Relaxed surfaces of AlSc3 (Pm-3m)

Miller indices refer to the conventional cell with roughly a = 4.4 Å. A slab's termination, or an adsorbate's site, needn't be the most stable one. Unless it was free, the lattice is the bulk crystal's, which may come from another functional.

A (100) slab with AlSc beyond the crystal's formula (Al4Sc10, net moment 3 μB), relaxed in r2SCAN:
14
Lattice="4.4407 0 0 0 4.4407 0 0 0 28.222" pbc="T T F"
Sc 2.22 2.22 7.357
Al 0 0 7.674
Sc 2.22 0 9.639
Sc 0 2.22 9.639
Al 0 0 11.891
Sc 2.22 2.22 11.907
Sc 2.22 0 14.111
Sc 0 2.22 14.111
Al 0 0 16.331
Sc 2.22 2.22 16.315
Sc 2.22 0 18.583
Sc 0 2.22 18.583
Al 0 0 20.548
Sc 2.22 2.22 20.865

A (100) slab with Sc2 beyond the crystal's formula (Al3Sc11, net moment 8.3 μB), relaxed in r2SCAN:
14
Lattice="4.4407 0 0 0 4.4407 0 0 0 28.222" pbc="T T F"
Sc 2.22 0 7.542
Sc 0 2.22 7.542
Al 0 0 9.634
Sc 2.22 2.22 9.652
Sc 2.22 0 11.91
Sc 0 2.22 11.91
Al 0 0 14.111
Sc 2.22 2.22 14.111
Sc 2.22 0 16.312
Sc 0 2.22 16.312
Al 0 0 18.588
Sc 2.22 2.22 18.57
Sc 2.22 0 20.68
Sc 0 2.22 20.68

A (100) slab with Sc6 beyond the crystal's formula (Al2Sc12, net moment 8.2 μB), relaxed in r2SCAN:
14
Lattice="4.4407 0 0 0 4.4407 0 0 0 28.222" pbc="T T F"
Sc 0 0 7.22
Sc 2.22 2.22 7.39
Sc 2.22 0 9.621
Sc 0 2.22 9.621
Al 0 0 11.889
Sc 2.22 2.22 11.922
Sc 2.22 0 14.111
Sc 0 2.22 14.111
Al 0 0 16.333
Sc 2.22 2.22 16.3
Sc 2.22 0 18.601
Sc 0 2.22 18.601
Sc 2.22 2.22 20.832
Sc 0 0 21.002
